Relaxed crystal structures

Na5LuO4 (C2), relaxed in r2SCAN:
{"group": "C2", "cell": {"a": 12.298, "b": 5.561, "c": 9.79, "beta": 114.22}, "sites": [["Lu", "4c", 0.1252, 0.25, 0.179], ["Na", "4c", 0.1088, 0.7236, 0.9633], ["Na", "4c", 0.1454, 0.2381, 0.854], ["Na", "4c", 0.1084, 0.7341, 0.6854], ["Na", "4c", 0.1195, 0.2687, 0.4885], ["Na", "4c", 0.1327, 0.7731, 0.4109], ["O", "2a", 0, 0.0407, 0], ["O", "2b", 0, -0.0273, 0.5], ["O", "4c", 0.2412, 0.0674, 0.3689], ["O", "4c", 0.239, 0.409, 0.0976], ["O", "4c", 0.0202, 0.4843, 0.2436]]}

NaPd2O4 (R-3m), relaxed in r2SCAN:
{"group": "R-3m", "cell": {"a": 3.142, "c": 27.599}, "sites": [["Na", "3a", 0, 0, 0], ["Pd", "6c", 0, 0, 0.4274], ["O", "6c", 0, 0, 0.2782], ["O", "6c", 0, 0, 0.1274]]}

Na9PdO5 (R3m), relaxed in r2SCAN:
{"group": "R3m", "cell": {"a": 3.955, "c": 49.06}, "sites": [["O", "3a", 0, 0, 0], ["O", "3a", 0, 0, 0.7281], ["O", "3a", 0, 0, 0.4588], ["O", "3a", 0, 0, 0.1896], ["O", "3a", 0, 0, 0.9182], ["Pd", "3a", 0, 0, 0.9613], ["Na", "3a", 0, 0, 0.6722], ["Na", "3a", 0, 0, 0.0453], ["Na", "3a", 0, 0, 0.4092], ["Na", "3a", 0, 0, 0.7751], ["Na", "3a", 0, 0, 0.14], ["Na", "3a", 0, 0, 0.5058], ["Na", "3a", 0, 0, 0.8702], ["Na", "3a", 0, 0, 0.2372], ["Na", "3a", 0, 0, 0.6001]]}

Na3PdO2 (Ibam), relaxed in r2SCAN:
{"group": "Ibam", "cell": {"a": 5.437, "b": 10.843, "c": 5.577}, "sites": [["Pd", "4c", 0, 0, 0], ["Na", "4b", 0.5, 0, 0.25], ["Na", "8g", 0, 0.2398, 0.25], ["O", "8j", 0.2673, 0.1324, 0]]}

NaPd3O6 (C2/m), relaxed in r2SCAN:
{"group": "C2/m", "cell": {"a": 11.545, "b": 3.023, "c": 16.367, "beta": 100.87}, "sites": [["Na", "4i", 0.6977, -0.5, 0.1524], ["Pd", "2a", 0, 0, 0], ["Pd", "4i", 0.4497, 0, 0.1742], ["Pd", "4i", -0.0246, 0, 0.3369], ["Pd", "2d", 0, 0.5, 0.5], ["O", "4i", 0.5415, 0, 0.0827], ["O", "4i", 0.0495, 0, 0.234], ["O", "4i", 0.8466, 0, 0.1272], ["O", "4i", 0.5705, 0, 0.3964], ["O", "4i", 0.3778, 0, 0.2788], ["O", "4i", 0.0948, 0, 0.5597]]}

NaPd2O4 (Pm), relaxed in r2SCAN:
{"group": "Pm", "cell": {"a": 5.912, "b": 3.021, "c": 11.141, "beta": 112.13}, "sites": [["Na", "1a", 0.4459, 0, 0.2766], ["Na", "1b", 0.5729, 0.5, 0.9546], ["Pd", "1a", 0.042, 0, 0.0067], ["Pd", "1b", 0.9228, 0.5, 0.2464], ["Pd", "1a", -0.0108, 0, 0.4957], ["Pd", "1b", 0.072, 0.5, 0.744], ["O", "1b", 0.1272, 0.5, 0.1387], ["O", "1b", 0.9333, 0.5, 0.8802], ["O", "1a", 0.1282, 0, 0.3538], ["O", "1a", 0.8604, 0, 0.6379], ["O", "1a", 0.7068, 0, 0.1509], ["O", "1a", 0.2879, 0, 0.8333], ["O", "1b", 0.7743, 0.5, 0.3875], ["O", "1b", 0.1939, 0.5, 0.5953]]}

Na2Pd3O7 (C2/m), relaxed in r2SCAN:
{"group": "C2/m", "cell": {"a": 11.418, "b": 3.056, "c": 8.887, "beta": 77.33}, "sites": [["Na", "4i", 0.6642, 0, 0.8781], ["Pd", "4i", 0.0617, 0, 0.1985], ["Pd", "2d", 0, 0.5, 0.5], ["O", "2a", 0, 0, 0], ["O", "4i", 0.6715, 0, 0.1296], ["O", "4i", 0.4524, 0, 0.2947], ["O", "4i", 0.1059, 0, 0.4045]]}

NaPd2O4 (Pm), relaxed in PBEsol:
{"group": "Pm", "cell": {"a": 5.936, "b": 3.019, "c": 11.121, "beta": 111.91}, "sites": [["Na", "1a", 0.4459, 0, 0.2766], ["Na", "1b", 0.5708, 0.5, 0.9556], ["Pd", "1a", 0.0423, 0, 0.007], ["Pd", "1b", 0.9219, 0.5, 0.2463], ["Pd", "1a", -0.0107, 0, 0.4956], ["Pd", "1b", 0.0735, 0.5, 0.7443], ["O", "1b", 0.1231, 0.5, 0.1371], ["O", "1b", 0.9386, 0.5, 0.8819], ["O", "1a", 0.1252, 0, 0.3527], ["O", "1a", 0.8645, 0, 0.6395], ["O", "1a", 0.7077, 0, 0.1523], ["O", "1a", 0.2869, 0, 0.8329], ["O", "1b", 0.7769, 0.5, 0.3883], ["O", "1b", 0.1921, 0.5, 0.595]]}
